Relaxed structures: amorphous Ca0.5Ta0.5O1.5N0.17 on 4H-SiC

The learned potential PET-MAD made the insulator by melting and quenching. DFT then relaxed each cell, the stacks only partly.

A cell of the glass alone (Ca19N7O56Ta19), relaxed in r2SCAN:
101
Lattice="11.6972 -0.4279 0.016 -0.4279 11.7283 -0.0478 0.016 -0.0478 12.2027" pbc="T T T"
O 2.62 3.316 0.085
O 5.542 5.893 0.21
Ta 1.645 1.724 0.291
O 5.56 3.067 0.26
Ca 10.409 2.768 0.365
Ca 2.824 10.428 0.388
O 6.217 0.099 0.561
O 4.535 8.723 0.613
Ca 7.26 4.468 0.779
O 0.683 11.496 0.858
Ca 2.031 5.39 1.134
O 3.41 0.917 1.171
Ta 5.184 1.511 1.172
O 9.821 -0.064 1.306
Ta 0.484 8.728 1.478
O 8.527 2.561 1.716
O 0.264 6.849 1.697
O 0.527 2.067 1.864
O 9.746 4.793 2.099
O 2.135 9.092 2.177
Ta 10.931 11.295 2.152
Ca 7.846 0.395 2.39
N 10.888 9.359 2.42
Ca 4.149 8.057 2.762
O 5.774 1.548 2.892
O 7.09 4.497 3.08
O 3.283 6.033 3.075
Ta 8.626 3.515 3.341
Ta 11.166 5.417 3.25
O 1.056 4.807 3.392
O 11.234 0.057 4.025
O 6.854 7.774 4.13
O 8.315 1.827 4.194
O 7.36 10.69 4.196
Ca 0.305 2.697 4.267
O 10.962 6.847 4.315
O 10.278 3.985 4.405
Ta 2.965 4.889 4.61
O 4.626 9.19 4.589
O 4.705 4.301 4.695
Ca 10.857 9.017 4.772
Ca 6.073 2.526 4.859
Ca 6.439 5.774 4.995
Ta 6.492 9.303 5.074
O 2.151 3.278 5.275
Ca 9.448 0.33 5.392
O 7.89 4.066 5.524
O 1.069 9.915 5.908
O 2.84 5.911 6.153
O 10.618 2.245 6.295
Ca 3.253 9.261 6.379
Ta 9.484 3.79 6.54
O 7.712 9.045 6.58
O 5.361 10.29 6.735
O 10.297 10.305 6.719
N 5.978 1.527 6.938
N 10.202 5.489 6.989
O 5.464 6.656 6.991
O 8.489 0.081 7.398
Ta 0.505 10.89 7.416
Ca 1.879 3.109 7.556
O 4.367 4.018 7.583
O 0.847 1.002 7.675
Ta 6.583 -0.129 7.79
O 2.574 11 7.821
Ta 3.94 6.101 7.941
O 3.057 7.73 8.125
Ta 8.823 10.019 8.088
N 8.792 3.032 8.215
Ta 5.092 2.462 8.331
O 9.368 8.22 8.518
Ca 10.524 1.409 8.551
Ta 9.959 6.397 8.62
Ca 6.775 7.553 8.681
O 3.365 1.899 8.893
O 0.047 3.669 8.982
O 0.457 9.95 9.012
O 7.088 10.116 8.968
O 2.48 4.976 9.193
N 5.516 0.422 9.378
N 8.315 5.784 9.433
O 9.747 10.991 9.384
Ta 3.611 -0.092 9.522
Ta 7.981 3.929 9.639
O 4.869 6.199 9.634
N -0.123 6.638 9.624
O 6.098 3.425 9.667
Ca 1.728 8.216 9.939
Ta 0.75 4.992 10.033
O 3.563 10.011 10.396
O 6.158 8.217 10.675
Ca 5.907 10.358 10.935
Ca -0.287 11.065 10.888
O 2.444 0.404 10.957
Ca 4.254 4.288 10.994
O 8.715 3.47 11.259
O 0.177 1.702 11.357
O 2.931 6.656 11.515
Ta 4.794 7.276 11.563
O 0.37 4.653 11.82
O 0.742 9.099 11.877

A cell of the glass alone (Ca19N7O56Ta19), relaxed in r2SCAN:
101
Lattice="11.2462 0.2677 0.6113 0.2677 11.9905 0.3736 0.6113 0.3736 11.7963" pbc="T T T"
Ta 6.244 4.062 0.546
Ca 0.567 8.054 0.514
Ta 2.18 11.317 0.621
O 2.655 6.832 0.693
O 8.058 3.249 0.908
O 4.411 4.745 0.878
O 10.681 2.966 1.061
O 8.564 6.992 1.131
O 1.537 0.45 1.695
O 8.791 0.696 1.805
Ca 1.308 3.002 1.819
O 5.11 7.356 1.751
O 2.483 9.639 1.874
Ca 5.02 9.863 1.942
O 7.049 9.13 1.959
Ta 3.685 6.041 2.148
Ta 7.125 7.271 2.241
Ta 9.225 2.354 2.274
O 6.732 5.076 2.283
O 1.834 5.169 2.651
O 0.63 7.748 2.845
Ta 1.965 8.953 3.546
O 7.906 2.966 3.604
O 3.096 7.291 3.613
O 10.592 2.449 3.667
O 2.524 2.482 3.662
N 4.496 4.848 3.709
Ca 1.009 0.668 3.865
Ta 6.389 4.129 4.045
O 7.511 7.275 4.006
O 3.884 9.958 4.086
Ta 1.116 6.168 4.171
O 1.046 10.343 4.385
Ta 3.439 3.559 4.794
O 5.314 2.757 4.925
O 10.743 5.753 5.289
O 1.291 7.735 5.325
O 7.199 4.924 5.442
O 2.174 4.984 5.419
Ca 9.608 3.533 5.498
Ta 4.123 10.435 5.877
Ca 6.623 7.052 6.008
O 2.924 12.001 6.008
N 0.356 1.813 6.13
O 5.444 9.004 6.29
O 3.237 2.604 6.543
Ca 0.627 10.004 6.587
O 5.589 11.435 6.694
O 4.64 6.101 6.781
O 7.831 2.494 6.867
Ta 1.777 1.13 7.024
Ca 5.596 1.667 6.957
O 2.9 9.561 6.967
Ca 2.696 7.286 7.092
Ca 10.189 6.77 7.48
Ca 1.545 4.187 7.624
O 9.586 4.394 7.7
Ta 6.42 9.855 7.835
O 0.861 6.22 8.011
O 7.507 8.279 7.952
O 7.166 5.713 8.114
Ta 7.865 3.759 8.203
Ta 5.081 5.348 8.385
O 10.92 8.794 8.359
O 5.811 3.544 8.454
N 1.053 11.584 8.472
O 1.728 2.17 8.681
Ca 10.387 2.236 8.857
O 7.325 11.212 8.86
O 3.411 4.74 8.959
O 4.96 0.901 9.196
N 5.191 9.789 9.21
Ca 2.932 10.231 9.258
N 2.286 8.111 9.54
O 8.379 2.748 9.645
O 5.295 6.704 9.66
Ta 7.554 7.012 9.734
O 9.41 6.966 9.732
Ta 11.721 7.94 9.938
O 11.34 4.095 10.198
Ta 5.963 11.381 10.281
Ca 4.344 2.727 10.357
Ta 1.07 2.601 10.593
Ca 2.607 5.853 10.783
O 7.104 8.454 10.837
Ta 11.334 11.446 10.761
O 9.5 11.697 10.77
O 2.653 1.163 10.854
O 11.078 1.381 10.945
N 7.445 5.463 10.914
Ca 4.802 8.293 11.143
O 10.943 9.474 11.057
O 2.469 3.676 11.404
Ca 8.188 1.411 11.554
Ca 9.92 5.491 11.575
O 11.729 6.836 11.569
N 1.371 10.798 11.613
O 4.445 10.795 11.576
O 6.207 2.793 11.74
Ca 8.735 9.718 11.763
O 6.988 11.546 11.826

A cell of the glass alone (Ca19N7O56Ta19), relaxed in r2SCAN:
101
Lattice="11.5946 -0.1943 -0.2968 -0.1943 11.39 -0.0942 -0.2968 -0.0942 11.203" pbc="T T T"
Ca 10.743 1.473 -0.179
O 3.829 0.038 -0.067
O 6.202 2.654 0.08
O 2.977 3.454 0.099
O 1.732 6.498 0.087
N 1.934 9.44 0.083
O 8.971 5.024 0.158
Ca 11.175 5.812 0.356
Ca 4.873 4.562 0.515
O 9.56 10.316 0.796
O 1.264 0.997 0.866
N 8.826 2.435 0.898
O 7.377 7.451 0.889
O 11.318 3.615 1.321
O 4.214 6.788 1.335
Ta 2.477 7.666 1.331
Ta 2.345 11.122 1.26
O 6.938 10.648 1.368
O 0.265 8.107 1.791
Ca 6.917 1.536 2.025
Ca 1.858 3.015 2.035
O 3.41 9.323 2.123
Ta 9.609 3.804 2.229
Ca 5.643 8.819 2.251
Ta 8.563 10.3 2.433
O 10.013 5.707 2.649
O 4.063 4.18 2.681
O 7.643 4.262 2.731
O 3.572 0.552 2.803
O 1.238 10.493 2.844
Ca 7.849 6.625 2.911
N 2.288 6.749 3.059
Ta 4.087 5.917 3.329
O 7.67 8.961 3.436
O 8.598 0.472 3.481
Ta 0.176 8.933 3.487
O 10.266 9.783 3.46
O 5.691 6.825 3.593
O 1.029 2.239 3.959
Ta 3.034 10.286 4.048
O 6.513 2.303 4.069
N 9.779 3.437 4.104
O 4.842 9.952 4.221
N 11.293 7.269 4.471
Ta 7.563 3.701 4.697
Ta 10.385 5.568 4.686
N 1.84 8.855 4.733
Ca 4.512 1.717 4.893
O 8.408 5.679 4.907
N 0.677 5.058 5.116
Ta 1.751 6.762 5.093
Ca 9.914 1.16 5.195
O 3.489 5.783 5.164
Ca 6.684 10.185 5.445
O 2.966 0.102 5.527
Ta 1.177 3.236 5.451
O 6.185 4.49 5.686
O 2.922 2.961 6.027
O 8.329 2.672 6.323
O 6.035 0.751 6.366
Ca 6.937 6.572 6.448
O 11.063 10.677 6.514
O 0.056 2.449 6.738
O 10.25 5.759 6.679
O 8.607 -0.101 6.816
O 1.85 7.123 6.918
O 5.845 8.687 6.881
Ca 0.818 9.057 6.866
O 8.835 8.389 7.146
Ca 1.691 0.747 7.228
Ca 4.344 4.437 7.186
Ta 9.604 10.084 7.528
Ta 7.097 1.633 7.594
Ca 10.219 3.578 7.902
O 5.127 6.387 8.019
O 5.751 2.765 8.164
Ta 9.87 6.796 8.295
O 11.087 8.326 8.376
O 1.868 10.33 8.382
O 8.092 6.092 8.5
Ta 5.179 8.173 8.508
O 2.358 4.488 8.6
O 2.83 1.678 8.9
Ca 1.562 6.513 9.049
O 7.036 0.523 9.113
O 10.958 5.494 9.13
O 8.482 2.786 9.174
O 4.744 10.061 9.261
O 9.619 10.629 9.307
O 3.332 7.981 9.374
Ca 4.918 1.146 9.744
O 0.056 2.701 9.703
Ta 1.892 3.055 9.666
O 6.683 8.119 9.652
Ta 2.873 9.814 9.808
O 9.415 7.333 10.311
Ca 7.453 10.246 10.424
O 6.388 5.036 10.472
Ta 7.601 6.533 10.53
Ta 7.608 3.334 10.74
Ca 10.818 9.123 10.715

A cell of the glass alone (Ca19N7O56Ta19), relaxed in r2SCAN:
101
Lattice="11.4512 0.1131 0.3324 0.1131 11.6718 0.0637 0.3324 0.0637 11.7972" pbc="T T T"
Ca 1.146 0.765 0.301
O 8.075 7.246 0.561
Ta 9.458 1.497 0.775
O 4.723 2.462 0.822
O 4.788 11.408 0.798
Ca 0.835 6.12 0.947
O 2.646 7.635 0.901
Ta 3.508 9.299 0.966
O 2.133 2.337 1.533
O 5.269 8.666 1.475
O 2.278 10.686 1.475
O 8.167 0.24 1.555
O 8.873 2.999 1.81
O 5.232 4.722 1.773
Ta 3.235 3.757 1.944
O 8.794 9.283 1.907
Ca 6.562 10.568 2.003
O 10.662 0.49 2.129
Ta 7.182 3.935 2.203
Ta 8.714 7.22 2.432
Ca 4.4 6.748 2.507
O 10.533 6.942 2.516
Ca 3.637 0.833 2.606
N 2.197 5.244 2.705
N 7.79 5.529 2.87
Ta 9.529 10.76 2.899
O 3.264 8.944 3.269
O 5.546 0.238 3.458
N 3.908 3.066 3.602
Ca 1.37 10.511 3.639
N 6.894 2.895 3.839
O 10.842 9.756 3.821
O 8.394 7.787 4.179
N 8.283 11.033 4.26
O 1.04 3.207 4.414
O 2.145 0.672 4.502
Ta 1.566 5.041 4.529
O 1.522 7.164 4.697
O 4.561 6.963 4.771
Ta 5.302 2.992 4.851
Ca 10.637 7.734 4.889
Ca 8.981 2.323 5.031
Ta 3.062 8.178 4.986
Ta 6.646 11.71 5.126
O 11.168 5.466 5.394
Ca 7.346 6 5.354
O 10.873 0.827 5.635
Ta 0.961 1.726 5.584
O 2.286 9.719 5.76
O 5.7 10.277 5.803
O 5.093 1.425 5.864
O 5.458 4.555 5.908
O 2.793 5.006 5.906
O 7.726 0.961 6.232
O 8.695 4.224 6.176
Ca 3.589 11.537 6.322
O 9.081 6.67 6.727
Ca 9.473 11.049 6.671
Ta 4.413 5.958 6.878
O 11.122 3.182 7.035
Ta 10.207 4.848 7.027
O 3.404 7.646 6.982
O 2.025 1.553 7.131
O 10.801 9.06 7.115
O 6.04 6.807 7.219
Ca 5.904 9.007 7.534
O 8.136 9.232 7.748
Ca 1.378 8.41 7.802
O 11.366 6.452 7.932
Ta 9.498 8.015 7.949
O 4.297 10.474 8.159
O 3.94 5.235 8.5
O 9.366 0.311 8.675
Ca 3.161 3.008 8.783
O 9.934 4.647 9.016
O 1.184 3.954 9.247
Ca 10.699 2.42 9.402
O 1.651 10.067 9.354
Ta 11.742 5.663 9.731
O 1.541 6.918 9.727
Ta 3.361 10.588 9.718
O 9.649 7.559 9.762
O 6.527 0.56 10.232
O 5.153 3.06 10.157
Ta 8.594 11.707 10.315
N 3.357 0.771 10.355
Ca 3.63 6.766 10.412
O 7.98 9.926 10.696
O 5.876 6.099 10.75
N 4.212 9.243 10.836
Ca 8.807 5.569 10.935
O 8.76 1.87 10.956
Ta 5.056 1.186 11.191
Ca 6.621 8.259 11.294
O 10.138 11.328 11.404
Ta 5.53 4.388 11.471
O 11.02 5.662 11.465
Ca 9.857 9.037 11.51
O 11.312 2.13 11.598
O 3.644 4.857 11.884
O 7.379 4.105 11.963

A cell of the glass alone (Ca19N7O56Ta19), relaxed in r2SCAN:
101
Lattice="11.7019 0.1177 -0.0102 0.1177 11.4013 0.0825 -0.0102 0.0825 11.5784" pbc="T T T"
Ta 9.436 1.927 0.09
O 7.402 2.035 0.056
O 9.282 8.066 0.33
Ta 6.957 3.957 0.461
Ca 4.807 6.083 0.464
N 9.05 3.905 0.61
O 9.227 0.284 0.889
O 11.093 2.347 1.049
O 3.573 9.344 1.028
O 0.325 5.065 1.064
O 0.693 9.142 1.061
O 5.914 8.076 1.174
Ca 7.074 0.106 1.593
O 1.389 0.658 1.655
Ca 10.396 9.852 1.733
Ta 10.496 4.346 1.939
Ca 7.894 7.165 1.934
O 6.251 4.605 2.024
Ta 2.047 5.263 2.183
O 3.418 6.511 2.193
O 8.37 9.454 2.713
O 2.806 3.722 2.811
O 9.507 5.608 2.844
Ta 0.096 1.321 2.905
Ca 3.151 0.392 3.041
O 5.063 1.672 3.008
Ca 4.401 8.4 2.982
N 10.932 3.221 3.45
O 5.976 10.492 3.519
O 10.801 11.494 3.518
O 7.767 1.265 3.557
O 1.068 5.621 3.657
Ca 4.88 4.012 3.891
O 1.404 1.411 4.223
N 6.643 7.72 4.196
Ta 7.456 9.463 4.307
O 3.02 9.709 4.328
Ta 6.138 1.029 4.402
Ca 1.339 3.618 4.733
Ca 9.679 4.588 4.997
O 4.249 6.283 5.213
Ca 9.339 0.823 5.264
O 4.324 0.398 5.416
O 9.117 9.035 5.402
O 5.991 2.6 5.457
O 7.329 11.022 5.656
O 3.323 3.842 5.798
O 6.633 5.195 5.92
Ta 5.913 7.117 5.884
Ta 3.7 10.131 5.973
O 8.681 2.92 6.22
O 11.644 4.357 6.405
O 9.852 6.322 6.361
N 5.054 8.907 6.354
Ta 3.5 5.41 6.855
Ca 4.182 2.123 6.973
Ta 7.184 3.701 7.028
Ta 9.366 8.121 7.029
O 7.391 7.691 7.098
O 10.487 0.792 7.315
Ta 11.661 6.083 7.287
N 1.909 6.289 7.307
O 11.241 8.007 7.474
O 2.599 10.05 7.583
O 4.88 6.451 7.7
Ca 6.745 10.24 7.796
O 2.068 1.376 7.962
Ca 0.072 2.574 8.093
O 5.997 2.756 8.096
O 9.081 9.745 8.107
O 4.674 0.189 8.249
O 7.882 4.726 8.417
O 3.624 4.193 8.521
Ca 3.341 8.023 8.702
Ta 9.569 0.273 8.84
O 7.777 0.623 8.766
O 11.282 5.381 8.952
Ta 3.026 11.398 8.985
Ca 6.645 6.721 9.138
O 9.11 7.3 9.102
Ca 5.922 1.366 9.982
N 10.243 1.821 9.95
Ca 9.275 5.23 10.001
O 1.461 3.406 10.052
N 7.057 9.099 10.085
O 3.827 9.834 10.074
Ta 3.355 3.537 10.246
Ta 8.925 8.836 10.218
O 3.474 1.621 10.303
O 4.853 7.496 10.315
O 10.125 10.356 10.31
O 1.592 10.947 10.35
O 1.895 7.812 10.494
Ca 1.073 5.73 10.566
O 5.277 3.684 11.018
Ca 0.955 1.506 11.199
O 7.178 5.678 11.169
Ta 5.408 9.215 11.226
Ta 2.048 9.39 11.48
O 2.934 4.895 11.589
O 5.819 11.019 11.621

A cell of the glass alone (Ca19N7O56Ta19), relaxed in r2SCAN:
101
Lattice="11.3622 -0.0123 -0.2038 -0.0123 11.3681 -0.1462 -0.2038 -0.1462 11.6009" pbc="T T T"
Ca 6.389 8.673 -0.169
Ca 6.336 4.208 0.028
Ca 1.901 5.165 0.134
O 8.606 8.814 0.167
O 4.16 8.172 0.475
O 5.345 10.565 0.462
O 1.836 9.645 0.603
O 4.273 4.923 0.842
O 0.056 7.592 0.85
O 11.117 1.1 0.883
O 5.981 2.186 1.113
Ta 9.614 7.59 1.122
N 9.55 4.002 1.162
Ta 3.654 10.211 1.179
O 6.375 6.692 1.28
Ta 11.149 2.91 1.353
O 3.037 0.623 1.474
O 1.687 3.239 1.501
Ta 4.484 6.664 1.56
N 8.208 0.071 2.045
Ca 3.836 2.811 2.031
O 2.548 6.599 2.172
O 10.086 9.205 2.363
Ta 6.849 1.315 2.584
Ca 1.084 8.654 2.599
O 9.178 6.649 2.725
Ca 1.261 0.742 2.84
O 3.61 9.579 2.889
O 11.157 2.821 3.244
Ta 8.772 10.263 3.301
O 7.626 2.783 3.499
Ca 9.338 4.255 3.501
O 4.723 6.839 3.471
O 7.288 9.249 3.571
O 5.678 0.456 3.704
Ca 6.994 7.031 3.664
O 4.987 3.249 3.923
O 0.96 10.379 4.026
Ta 2.742 6.567 4.202
O 0.939 7.108 4.226
O 8.882 0.423 4.696
O 2.323 1.356 4.654
O 7.668 5.177 4.66
Ca 10.28 7.006 4.781
Ca 4.887 9.365 4.832
Ta 6.441 3.772 4.949
N 2.736 4.84 4.974
O 9.76 9.183 5.175
Ca 1.04 3.098 5.4
Ca 4.415 1.421 5.465
O 3.262 7.715 5.579
Ta 1.569 11.105 5.605
O 10.574 4.924 5.698
O 6.215 7.846 6.049
N 6.825 2.324 6.147
O 3.423 10.828 6.078
O 5.434 4.909 6.249
O 0.348 1.126 6.298
Ta 8.236 0.938 6.384
Ta 3.502 4.853 6.746
O 7.098 10.912 6.699
Ta 10.342 9.337 6.92
N 0.861 9.877 7.011
O 9.82 11.245 7.124
N 3.453 3.049 7.243
O 10.764 7.302 7.176
Ta 11.149 5.188 7.46
O 1.655 5.493 7.471
O 9.116 2.174 7.596
Ta 5.954 6.883 7.604
Ca 2.037 7.745 7.592
O 0.056 3.339 7.892
O 8.686 9.079 7.947
Ta 11.05 1.406 7.971
O 4.131 6.336 7.976
O 7.359 5.767 8.086
Ca 7.209 3.53 8.224
Ta 6.888 9.938 8.451
Ca 3.014 10.776 8.451
O 5.25 10.843 8.577
O 1.62 1.341 8.657
O 10.003 5.198 9.015
N 6.292 8.17 9.016
Ta 3.472 2.551 9.181
Ca 8.927 7.251 9.194
O 2.204 9.026 9.496
O 5.287 2.959 9.65
O 10.71 0.801 9.694
O 10.711 8.97 9.856
O 7.525 10.789 9.97
O 3.5 0.956 10.243
O 2.482 3.617 10.219
O 1.159 6.602 10.208
O 7.952 3.462 10.336
Ca 5.684 0.699 10.724
Ta 0.955 8.356 10.701
Ta 9.471 4.344 10.88
Ca 1.301 1.428 11.005
Ca 9.501 10.768 11.074
O -0.165 3.509 11.174
O 8.929 6.153 11.29
